Relaxed point defects in ScHf6N8 (Fm-3m)

Each is one defect in a periodic cell, named by the atoms that it adds and removes. Nearby atoms may have rearranged, and its site needn't be the most stable one. Unless it was free, the lattice is the bulk crystal's, which may come from another functional.

Rh in place of one Sc atom (Hf36N48RhSc5), relaxed in r2SCAN:
90
Lattice="8.9695 -4.4848 4.4848 17.939 0 0 13.4543 -4.4848 17.939" pbc="T T T"
Hf 4.489 -2.241 2.243
N 6.739 -2.247 2.249
Hf 8.97 -2.245 2.248
N 11.205 -2.247 2.249
Hf 13.459 -2.241 2.243
N 15.709 -2.235 2.237
Hf 17.94 -2.236 2.239
N 20.175 -2.235 2.237
Rh 8.973 -4.482 4.487
N 11.145 -4.483 4.486
N 15.765 -4.484 4.486
Sc 17.942 -4.483 4.486
N 20.119 -4.483 4.485
N 24.739 -4.483 4.486
N 8.973 -2.31 4.486
N 17.943 -2.308 4.48
Hf 6.731 -2.247 4.487
Hf 11.213 -2.246 4.485
N 13.45 -2.175 4.487
Hf 15.693 -2.242 4.485
Hf 20.191 -2.243 4.486
N 22.432 -2.176 4.486
Hf 11.213 -4.483 6.722
Hf 15.693 -4.483 6.726
N 17.943 -4.489 6.661
Hf 20.191 -4.484 6.727
Hf 24.67 -4.484 6.723
N 26.912 -4.483 6.659
N 6.738 -2.246 6.722
Hf 8.971 -2.246 6.723
N 11.207 -2.247 6.722
Hf 13.458 -2.238 6.729
N 15.702 -2.24 6.729
Hf 17.941 -2.243 6.726
N 20.182 -2.24 6.729
Hf 22.428 -2.24 6.731
N 13.45 -4.483 6.793
N 22.432 -4.482 6.794
N 11.281 -4.484 8.966
Sc 13.457 -4.484 8.97
N 15.633 -4.488 8.97
N 20.25 -4.489 8.969
Sc 22.427 -4.483 8.971
N 24.603 -4.484 8.965
N 13.458 -2.308 8.971
N 22.425 -2.306 8.978
Hf 20.184 -2.244 8.97
N 13.456 -4.483 11.146
N 22.427 -4.476 11.148
Hf 11.215 -4.483 11.213
Hf 15.698 -4.483 11.216
Hf 20.184 -4.483 11.213
Hf 24.67 -4.484 11.21
N 17.941 -4.49 11.278
N 26.912 -4.484 11.28
N 17.943 -6.66 13.448
Hf 15.699 -6.726 13.455
Hf 20.185 -6.723 13.456
Hf 24.669 -6.726 13.455
N 26.911 -6.658 13.455
N 15.765 -4.482 13.461
Sc 17.942 -4.484 13.454
N 20.118 -4.478 13.456
N 24.735 -4.478 13.456
Sc 26.911 -4.483 13.456
N 29.088 -4.483 13.46
N 17.935 -4.485 15.632
N 26.917 -4.483 15.633
Hf 17.942 -6.727 15.695
N 20.186 -6.726 15.697
Hf 22.426 -6.723 15.7
N 24.667 -6.726 15.697
Hf 26.912 -6.728 15.697
N 29.161 -6.72 15.703
Hf 31.396 -6.721 15.703
N 33.631 -6.72 15.704
Hf 15.698 -4.483 15.702
Hf 20.178 -4.482 15.699
Hf 24.675 -4.484 15.7
Hf 29.155 -4.484 15.703
N 13.458 -4.483 15.769
N 22.427 -4.478 15.765
N 17.935 -6.79 17.94
N 26.917 -6.791 17.938
Hf 20.178 -6.724 17.94
N 22.427 -6.659 17.946
Hf 24.675 -6.724 17.941
Hf 29.155 -6.721 17.94
N 31.397 -6.654 17.94
Hf 33.637 -6.72 17.939

Rh in place of one Hf atom (Hf35N48RhSc6, net moment 2.1 μB), relaxed in r2SCAN:
90
Lattice="8.9695 -4.4848 4.4848 17.939 0 0 13.4543 -4.4848 17.939" pbc="T T T"
Hf 13.454 -2.239 2.246
N 15.692 -2.235 2.239
N 20.181 -2.227 2.246
Hf 4.485 -2.232 2.252
N 6.728 -2.239 2.258
N 11.217 -2.246 2.25
N 8.972 -2.318 4.336
Sc 8.97 -4.467 4.502
N 11.125 -4.471 4.498
N 24.753 -4.472 4.499
N 17.936 -2.324 4.485
Hf 6.791 -2.23 4.506
Hf 11.144 -2.23 4.508
N 13.449 -2.167 4.489
Hf 15.718 -2.245 4.48
Hf 20.164 -2.246 4.478
N 22.43 -2.168 4.493
N 17.942 -4.485 6.646
N 26.906 -4.634 6.652
Hf 11.148 -4.463 6.739
Hf 15.714 -4.491 6.724
Hf 20.16 -4.49 6.725
Hf 24.734 -4.462 6.74
N 6.628 -2.244 6.728
Rh 8.97 -2.242 6.727
N 11.311 -2.241 6.726
Hf 13.492 -2.242 6.726
N 15.693 -2.242 6.727
Hf 17.939 -2.242 6.727
N 20.185 -2.243 6.728
Hf 22.386 -2.243 6.728
N 13.448 -4.476 6.802
N 22.429 -4.481 6.803
Hf 6.795 -2.255 8.947
Hf 11.148 -2.254 8.948
N 11.26 -4.48 8.965
Sc 13.454 -4.485 8.97
N 15.648 -4.489 8.974
N 20.229 -4.489 8.974
Sc 22.424 -4.485 8.97
N 24.619 -4.48 8.965
N 13.448 -2.317 8.961
N 22.429 -2.318 8.966
N 13.46 -4.493 11.137
N 22.419 -4.489 11.137
Hf 15.76 -4.506 11.2
Hf 20.114 -4.508 11.199
Hf 24.688 -4.48 11.214
Hf 29.133 -4.478 11.216
N 26.906 -4.485 11.293
N 17.941 -4.336 11.287
N 15.784 -4.499 13.442
Sc 17.939 -4.502 13.437
N 20.094 -4.498 13.441
Hf 24.684 -6.724 13.461
Hf 29.129 -6.725 13.459
N 26.912 -6.646 13.454
N 24.736 -4.482 13.456
Sc 26.909 -4.476 13.463
N 29.082 -4.483 13.457
N 17.937 -6.652 13.603
N 17.936 -4.459 15.645
N 26.91 -4.466 15.639
Hf 17.942 -6.71 15.746
N 20.181 -6.73 15.681
Hf 22.424 -6.737 15.687
N 24.667 -6.743 15.693
Hf 26.905 -6.678 15.714
N 29.156 -6.735 15.7
Hf 31.393 -6.731 15.693
N 33.631 -6.724 15.689
N 13.457 -4.51 15.749
Hf 15.697 -4.485 15.697
Hf 20.177 -4.499 15.697
Hf 24.666 -4.485 15.697
Hf 29.156 -4.471 15.697
N 22.422 -4.503 15.755
Hf 20.181 -6.727 17.939
N 22.426 -6.669 17.921
Hf 24.671 -6.727 17.925
Hf 29.151 -6.727 17.939
N 31.391 -6.675 17.914
N 20.251 -4.487 17.936
Sc 22.424 -4.493 17.931
N 24.597 -4.488 17.937
N 17.937 -6.785 17.958
N 26.911 -6.779 17.965
Hf 33.631 -6.727 17.953
Hf 22.421 -6.744 20.132
Hf 31.397 -6.776 20.164

Rh in place of one N atom (Hf36N47RhSc6), relaxed in r2SCAN:
90
Lattice="8.9695 -4.4848 4.4848 17.939 0 0 13.4543 -4.4848 17.939" pbc="T T T"
Sc 0.005 0 0
Rh 3.255 -0.001 0.001
N 6.786 -0.004 0.004
Sc 8.953 0 0
N 11.136 0 0
N 6.704 -2.242 2.242
Hf 8.958 -2.229 2.229
N 11.183 -2.217 2.217
N 15.674 -2.243 2.243
Hf 22.393 -2.232 2.232
Hf 13.423 -2.251 2.251
Hf 17.928 -2.256 2.256
N 20.152 -2.268 2.268
N 24.759 -4.48 4.48
N 8.96 -2.313 4.484
N 17.93 -2.312 4.489
Hf 20.176 -2.266 4.504
Hf 6.715 -2.243 4.487
N 13.463 -2.173 4.484
Hf 15.702 -2.241 4.48
N 22.413 -2.175 4.482
Hf 11.123 -2.119 4.485
Hf 15.702 -4.481 6.733
N 17.931 -4.484 6.658
Hf 20.176 -4.465 6.702
Hf 24.655 -4.492 6.723
N 26.899 -4.484 6.655
Hf 13.423 -2.256 6.715
N 15.681 -2.254 6.725
N 6.716 -2.245 6.716
Hf 8.959 -2.225 6.739
Hf 17.934 -2.244 6.731
N 20.178 -2.232 6.736
Hf 22.419 -2.239 6.729
N 13.463 -4.486 6.799
N 22.413 -4.486 6.792
N 11.182 -2.213 6.758
Hf 11.122 -4.485 6.852
Hf 24.666 -2.277 8.948
N 11.271 -4.481 9
Sc 13.446 -4.485 8.969
N 15.626 -4.496 8.963
N 20.242 -4.456 8.971
Sc 22.411 -4.49 8.964
N 24.595 -4.49 8.96
N 13.443 -2.312 8.966
N 22.42 -2.314 8.967
Hf 15.688 -2.249 8.969
N 13.451 -4.485 11.144
N 22.414 -4.491 11.138
Hf 15.689 -4.483 11.203
Hf 20.181 -4.463 11.246
Hf 24.664 -4.509 11.181
Hf 29.142 -4.484 11.218
N 17.936 -4.482 11.284
N 26.897 -4.481 11.281
N 15.757 -4.486 13.426
N 17.929 -6.653 13.46
Hf 20.179 -6.696 13.478
N 26.905 -6.659 13.454
Hf 29.144 -6.718 13.452
Sc 17.926 -4.479 13.46
N 20.111 -4.476 13.459
N 24.726 -4.515 13.45
Sc 26.9 -4.484 13.455
N 29.08 -4.478 13.465
Hf 15.608 -4.485 15.573
N 17.948 -4.484 15.627
N 26.898 -4.482 15.629
N 33.606 -6.758 15.667
Hf 17.908 -6.715 15.71
N 20.166 -6.725 15.708
Hf 22.419 -6.731 15.698
N 24.663 -6.736 15.686
Hf 26.904 -6.729 15.693
N 29.139 -6.716 15.7
Hf 31.382 -6.739 15.679
Hf 20.186 -4.48 15.695
Hf 24.661 -4.504 15.721
Hf 29.139 -4.487 15.697
N 13.445 -4.484 15.767
N 22.415 -4.489 15.767
Hf 33.546 -6.852 17.939
N 17.948 -6.799 17.94
N 26.898 -6.792 17.941
Hf 20.186 -6.733 17.936
N 22.415 -6.658 17.938
Hf 24.661 -6.702 17.919
Hf 29.14 -6.723 17.946
N 31.383 -6.655 17.938
